Relaxed surfaces of ScAl4Cu (I4/mmm)

Miller indices refer to the conventional cell with roughly a = 4.1 Å, c = 45.5 Å. A slab's termination, or an adsorbate's site, needn't be the most stable one. Unless it was free, the lattice is the bulk crystal's, which may come from another functional.

A (1 1 12) slab (80 Al, 20 Cu and 20 Sc atoms), relaxed in r2SCAN:
120
Lattice="5.7268 0 0 2.8634 28.7201 0 0 0 24.8438" pbc="T T F"
Al 1.374 2.35 7.523
Al 4.352 2.35 7.523
Al 2.863 4.91 7.489
Al 1.456 7.404 7.541
Al 4.271 7.404 7.541
Al 5.727 10.006 7.618
Al 1.41 12.482 7.634
Al 4.317 12.482 7.634
Cu 5.727 0.185 7.704
Sc 5.727 4.888 7.669
Al 2.863 15.11 7.729
Cu 2.863 0.333 7.812
Sc 2.863 9.958 7.758
Sc 5.727 15.042 7.847
Al 4.272 17.561 7.787
Al 7.182 17.561 7.787
Al 4.285 26.898 7.794
Al 7.168 26.898 7.794
Al 5.727 20.298 8.008
Cu 2.863 24.796 8.037
Sc 2.863 20.143 8.081
Al 4.311 22.72 8.148
Al 7.143 22.72 8.148
Cu 5.727 24.828 8.131
Al 1.432 0.63 9.83
Al 4.295 0.63 9.83
Al 5.727 3.145 9.928
Cu 5.727 27.186 9.942
Sc 2.863 3.177 9.985
Al 1.45 5.719 9.972
Al 4.277 5.719 9.972
Al 2.863 8.194 10.01
Sc 5.727 8.233 10.062
Al 1.409 10.773 10.059
Al 4.318 10.773 10.059
Al 5.727 13.273 10.108
Al 4.276 25.143 10.141
Al 7.178 25.143 10.141
Cu 2.863 27.283 10.105
Sc 2.863 13.282 10.155
Al 4.272 15.835 10.164
Al 7.181 15.835 10.164
Al 2.863 18.323 10.262
Sc 5.727 18.355 10.285
Cu 2.863 22.995 10.326
Cu 5.727 23.062 10.334
Al 4.291 20.912 10.464
Al 7.163 20.912 10.464
Al 4.308 27.613 12.132
Al 7.146 27.613 12.132
Cu 2.863 25.463 12.218
Al 2.863 1.424 12.254
Sc 5.727 1.439 12.272
Al 1.434 3.967 12.335
Al 4.293 3.967 12.335
Cu 5.727 25.51 12.311
Sc 2.863 6.497 12.378
Al 5.727 6.492 12.369
Al 1.432 9.022 12.422
Al 4.295 9.022 12.422
Al 4.3 23.382 12.422
Al 7.154 23.382 12.422
Sc 5.727 11.546 12.465
Al 2.863 11.552 12.474
Al 1.429 14.076 12.509
Al 4.297 14.076 12.509
Cu 5.727 21.253 12.533
Sc 2.863 16.604 12.572
Al 5.727 16.619 12.59
Cu 2.863 21.3 12.625
Al 4.308 19.15 12.712
Al 7.146 19.15 12.712
Al 4.291 25.852 14.38
Al 7.163 25.852 14.38
Cu 5.727 23.702 14.509
Cu 2.863 23.768 14.517
Al 2.863 28.441 14.582
Sc 5.727 28.409 14.559
Al 1.409 2.208 14.68
Al 4.318 2.208 14.68
Al 2.863 4.77 14.736
Sc 5.727 4.761 14.689
Cu 2.863 19.48 14.739
Al 4.276 21.62 14.703
Al 7.178 21.62 14.703
Al 1.454 7.27 14.785
Al 4.273 7.27 14.785
Sc 2.863 9.81 14.782
Al 5.727 9.849 14.834
Al 1.414 12.324 14.872
Al 4.313 12.324 14.872
Al 2.863 14.898 14.916
Sc 5.727 14.867 14.859
Cu 5.727 19.578 14.902
Al 4.295 17.413 15.014
Al 7.159 17.413 15.014
Cu 5.727 21.935 16.713
Al 4.311 24.043 16.696
Al 7.143 24.043 16.696
Cu 2.863 21.967 16.807
Al 5.727 26.465 16.836
Sc 2.863 26.62 16.763
Sc 2.863 3.001 16.997
Cu 5.727 17.71 17.032
Al 1.408 0.482 17.057
Al 4.319 0.482 17.057
Al 5.727 2.933 17.115
Sc 5.727 8.085 17.085
Cu 2.863 17.858 17.14
Al 4.285 19.865 17.05
Al 7.168 19.865 17.05
Al 1.454 5.561 17.21
Al 4.273 5.561 17.21
Al 2.863 8.038 17.226
Sc 2.863 13.155 17.175
Al 1.407 10.639 17.303
Al 4.319 10.639 17.303
Al 4.238 15.693 17.321
Al 7.216 15.693 17.321
Al 5.727 13.133 17.354

A (001) slab (16 Al, 4 Cu and 4 Sc atoms), relaxed in r2SCAN with the first 12 atoms held:
24
Lattice="4.0495 0 0 0 4.0495 0 0 0 35.8086" pbc="T T F"
Cu 0 0 12.209
Cu 2.025 2.025 12.269
Al 2.025 0 13.842
Al 0 2.025 13.842
Al 0 0 15.948
Sc 2.025 2.025 15.982
Al 2.025 0 18.038
Al 0 2.025 18.038
Al 0 0 20.083
Sc 2.025 2.025 20.107
Al 2.025 0 22.153
Al 0 2.025 22.153
Al 2.025 0 7.511
Al 0 2.025 7.511
Cu 2.025 2.025 9.102
Cu 0 0 9.174
Al 2.025 0 10.673
Al 0 2.025 10.673
Al 0 0 24.204
Sc 2.025 2.025 24.218
Al 2.025 0 26.296
Al 0 2.025 26.296
Al 0 0 28.24
Sc 2.025 2.025 28.361

A (118) slab (64 Al, 16 Cu and 16 Sc atoms), relaxed in r2SCAN with the first 36 atoms held:
96
Lattice="5.7268 0 0 2.8634 25.7072 0 0 0 24.8037" pbc="T T F"
Al 1.432 10.94 10.744
Al 4.295 10.94 10.744
Al 4.295 23.794 10.744
Al 7.159 23.794 10.744
Sc 2.863 21.323 11.114
Al 5.727 21.302 11.103
Cu 5.727 8.849 11.302
Cu 2.863 8.902 11.329
Al 4.295 18.834 11.474
Al 7.159 18.834 11.474
Al 2.863 16.324 11.824
Sc 5.727 16.355 11.839
Al 1.432 6.803 11.883
Al 4.295 6.803 11.883
Sc 2.863 4.249 12.212
Al 5.727 4.28 12.227
Al 4.295 13.801 12.168
Al 7.159 13.801 12.168
Al 1.432 1.77 12.577
Al 4.295 1.77 12.577
Cu 5.727 11.702 12.722
Cu 2.863 11.755 12.749
Sc 2.863 24.988 12.937
Al 5.727 25.009 12.948
Al 1.432 9.664 13.307
Al 4.295 9.664 13.307
Al 4.295 22.518 13.307
Al 7.159 22.518 13.307
Al 2.863 20.026 13.666
Sc 5.727 20.048 13.677
Cu 2.863 7.573 13.866
Cu 5.727 7.627 13.892
Al 4.295 17.558 14.037
Al 7.159 17.558 14.037
Al 5.727 15.049 14.388
Sc 2.863 15.079 14.403
Al 1.464 4.204 7.498
Al 4.263 4.204 7.498
Al 2.863 1.855 7.642
Sc 5.727 1.812 7.828
Cu 5.727 14.093 7.823
Cu 2.863 14.122 7.873
Al 4.285 25.023 8.036
Al 7.169 25.023 8.036
Al 1.429 12.126 8.105
Al 4.297 12.126 8.105
Al 2.863 22.611 8.408
Sc 5.727 22.603 8.588
Cu 2.863 10.153 8.843
Cu 5.727 10.153 8.765
Al 4.306 20.094 8.763
Al 7.148 20.094 8.763
Sc 2.863 17.604 9.25
Al 5.727 17.707 9.2
Al 1.453 8.115 9.274
Al 4.273 8.115 9.274
Al 2.863 5.656 9.372
Al 4.274 15.083 9.591
Al 7.18 15.083 9.591
Sc 5.727 5.571 9.651
Al 1.457 3.062 9.985
Al 4.27 3.062 9.985
Cu 2.863 12.901 10.246
Al 5.727 0.535 10.346
Cu 5.727 13.034 10.29
Sc 2.863 0.568 10.388
Al 1.435 5.528 14.438
Al 4.291 5.528 14.438
Sc 5.727 3.001 14.698
Al 1.425 12.5 14.712
Al 4.302 12.5 14.712
Al 2.863 3.012 14.795
Al 1.416 0.473 15.254
Al 4.311 0.473 15.254
Cu 5.727 10.326 15.33
Cu 2.863 10.321 15.366
Sc 5.727 23.703 15.513
Al 2.863 23.654 15.606
Al 1.422 8.299 15.984
Al 4.304 8.299 15.984
Al 4.27 21.243 16.013
Al 7.184 21.243 16.013
Sc 2.863 18.717 16.205
Cu 5.727 6.227 16.359
Al 5.727 18.691 16.369
Cu 2.863 6.356 16.457
Al 4.319 16.29 16.711
Al 7.135 16.29 16.711
Sc 5.727 13.772 16.908
Al 1.489 4.263 16.99
Al 4.238 4.263 16.99
Al 2.863 13.719 17.025
Al 1.44 11.315 17.201
Al 4.286 11.315 17.201
Sc 2.863 1.746 17.369
Al 5.727 1.943 17.46

A (101) slab (48 Al, 12 Cu and 12 Sc atoms), relaxed in r2SCAN with the first 26 atoms held:
72
Lattice="4.0495 0 0 -2.0247 23.1035 0 0 0 26.8171" pbc="T T F"
Al 2.025 14.292 11.299
Al 0 16.39 11.484
Al 2.025 18.472 11.667
Al 0 20.509 11.846
Al 2.025 22.571 12.028
Al 2.025 1.53 12.209
Al 0 3.567 12.388
Al 2.025 5.649 12.572
Al 0 7.747 12.756
Cu 2.025 9.373 12.899
Al 0 10.931 13.036
Cu 2.025 12.548 13.178
Al 0 14.114 13.316
Sc 2.025 16.246 13.504
Al 0 18.295 13.684
Sc 2.025 20.355 13.865
Al 0 22.394 14.045
Sc 0 1.329 14.224
Al 2.025 3.389 14.405
Sc 0 5.438 14.586
Al 2.025 7.57 14.773
Cu 0 9.136 14.911
Al 2.025 10.753 15.053
Cu 0 12.311 15.19
Al 2.025 13.937 15.333
Al 0 16.035 15.518
Al 0 17.113 7.463
Al 2.025 18.883 7.616
Al 0 20.889 7.754
Al 2.025 22.976 7.904
Al 2.025 1.936 8.078
Al 0 3.98 8.278
Al 2.025 6.144 8.49
Al 0 8.269 8.65
Cu 2.025 9.844 8.899
Al 0 11.347 8.9
Al 0 14.335 9.169
Cu 2.025 12.832 9.264
Sc 2.025 16.544 9.431
Al 0 18.669 9.688
Sc 2.025 20.747 9.826
Al 0 22.787 9.954
Sc 0 1.717 10.177
Al 2.025 3.785 10.33
Sc 0 5.857 10.533
Al 2.025 7.964 10.681
Cu 0 9.501 10.922
Al 2.025 11.099 11.033
Cu 0 12.636 11.185
Al 2.025 18.103 15.764
Al 0 20.151 15.944
Al 2.025 22.218 16.129
Al 2.025 1.183 16.314
Al 0 3.239 16.498
Al 2.025 5.326 16.656
Al 0 7.413 16.8
Cu 2.025 9.062 16.876
Al 0 10.576 17.023
Cu 2.025 12.118 17.081
Al 0 13.672 17.429
Sc 2.025 15.818 17.638
Al 0 17.937 17.665
Sc 2.025 19.981 18
Al 0 22.048 18.046
Sc 0 0.997 18.365
Al 2.025 3.095 18.417
Sc 0 5.212 18.696
Al 2.025 7.38 18.835
Cu 0 8.87 18.822
Al 2.025 10.363 19.156
Cu 0 11.771 19.156
Al 2.025 13.267 19.379
